Relaxed structures: Fm-3m PbS(100) on C2/m Ga2O3(100)

2 cells of PbS(100) on 2 of Ga2O3(100), with [010] along [001]; the film is strained by +2.3% and −2.3% in the plane and +0.2% along its normal. The learned potential PET-MAD placed the film on the substrate, for up to three pairs of terminations. DFT then relaxed up to 6 Å on each side of the interface, with the rest of the substrate held and the rest of the film rigid, and the same atoms of each slab alone.

The interface (32 Ga, 48 O, 16 Pb and 16 S atoms), relaxed in r2SCAN+rVV10:
112
Lattice="0 5.807 0 -6.0793 0 0 0 0 60.48" pbc="T T F"
O -4.562 1.219 7.566
O -1.522 1.219 7.566
O -4.56 4.522 7.584
O -1.52 4.522 7.584
Ga -3.042 5.777 7.843
Ga -0.002 5.777 7.843
Ga -4.56 2.866 8.443
Ga -1.52 2.866 8.443
O -3.04 2.854 9.505
O 0 2.854 9.505
O -3.04 5.8 9.733
O 0 5.8 9.733
Ga -4.559 5.769 10.748
Ga -1.52 5.769 10.748
Ga -3.042 2.958 11.454
Ga -0.002 2.958 11.454
O -4.561 4.153 11.589
O -1.522 4.153 11.589
O -4.561 1.573 11.658
O -1.521 1.573 11.658
O -3.04 2.749 13.477
O 0 2.749 13.477
O -3.04 0.141 13.565
O 0 0.141 13.565
Ga -4.559 1.353 13.645
Ga -1.52 1.353 13.645
Ga -3.04 4.341 14.453
Ga 0 4.341 14.453
O -4.559 4.299 15.492
O -1.52 4.299 15.492
O -4.559 1.485 15.576
O -1.52 1.485 15.576
Ga -3.04 1.442 16.614
Ga 0 1.442 16.614
Ga -4.559 4.431 17.422
Ga -1.52 4.431 17.422
O -3.04 5.643 17.502
O 0 5.643 17.502
O -3.04 3.035 17.59
O 0 3.035 17.59
O -4.559 4.206 19.419
O -1.52 4.206 19.419
O -4.559 1.599 19.507
O -1.52 1.599 19.507
Ga -3.04 2.811 19.587
Ga 0 2.811 19.587
Ga -4.559 5.799 20.394
Ga -1.52 5.799 20.394
O -3.04 5.756 21.433
O 0 5.756 21.433
O -3.04 2.943 21.517
O 0 2.943 21.517
Ga -4.559 2.9 22.556
Ga -1.52 2.9 22.556
Ga -3.04 0.081 23.364
Ga 0 0.081 23.364
O -4.559 1.293 23.443
O -1.52 1.293 23.443
O -4.559 4.492 23.532
O -1.52 4.492 23.532
O -6.075 3.076 25.432
O -3.047 3.069 25.425
O -6.073 5.662 25.355
O -3.047 5.664 25.354
Ga -4.558 4.277 25.536
Ga -1.525 4.267 25.53
Ga -6.054 1.462 26.285
Ga -3.069 1.461 26.293
O -1.519 1.431 27.263
O -4.565 1.435 27.353
O -4.553 4.381 27.482
O -1.534 4.383 27.464
Ga -3.035 4.369 28.542
Ga -0.011 4.367 28.495
Ga -1.516 1.454 29.126
Ga -4.566 1.463 29.319
O -3.027 0.198 29.43
O -0.018 0.176 29.43
O -3.023 2.726 29.412
O -0.024 2.739 29.404
Pb -5.014 4.42 31.967
S -4.67 1.499 32.06
Pb -1.917 1.528 32.169
S -1.688 4.401 32.215
S -1.784 1.507 34.935
S -4.809 4.411 34.862
Pb -1.819 4.413 34.94
Pb -4.856 1.509 34.963
S -4.837 1.518 37.996
Pb -1.798 1.518 37.996
Pb -4.837 4.421 37.996
S -1.798 4.421 37.996
Pb -4.837 1.518 40.975
S -1.798 1.518 40.975
S -4.837 4.421 40.975
Pb -1.798 4.421 40.975
S -4.837 1.518 43.954
Pb -1.798 1.518 43.954
Pb -4.837 4.421 43.954
S -1.798 4.421 43.954
Pb -4.837 1.518 46.933
S -1.798 1.518 46.933
S -4.837 4.421 46.933
Pb -1.798 4.421 46.933
Pb -1.793 1.517 50.041
Pb -4.833 4.421 50.041
S -4.832 1.515 50.086
S -1.793 4.419 50.086
S -1.782 1.515 52.814
S -4.822 4.419 52.814
Pb -4.849 1.513 52.861
Pb -1.81 4.416 52.861

The strained slab of Fm-3m PbS(100) alone (16 Pb and 16 S atoms), relaxed in r2SCAN+rVV10:
32
Lattice="0 5.807 0 -6.0793 0 0 0 0 34.56" pbc="T T F"
S -4.79 1.531 6.941
Pb -1.903 1.531 6.908
Pb -4.812 4.435 6.908
S -1.923 4.436 6.941
Pb -4.884 1.533 9.73
S -1.81 1.535 9.693
S -4.903 4.437 9.693
Pb -1.831 4.439 9.73
S -4.882 1.535 12.813
Pb -1.842 1.535 12.813
Pb -4.882 4.438 12.813
S -1.842 4.438 12.813
Pb -4.882 1.535 15.792
S -1.842 1.535 15.792
S -4.882 4.438 15.792
Pb -1.842 4.438 15.792
S -4.882 1.535 18.771
Pb -1.842 1.535 18.771
Pb -4.882 4.438 18.771
S -1.842 4.438 18.771
Pb -4.882 1.535 21.75
S -1.842 1.535 21.75
S -4.882 4.438 21.75
Pb -1.842 4.438 21.75
S -4.877 1.532 24.903
Pb -1.838 1.534 24.858
Pb -4.877 4.438 24.858
S -1.837 4.436 24.903
S -1.827 1.532 27.631
S -4.866 4.436 27.631
Pb -4.894 1.53 27.678
Pb -1.854 4.433 27.678
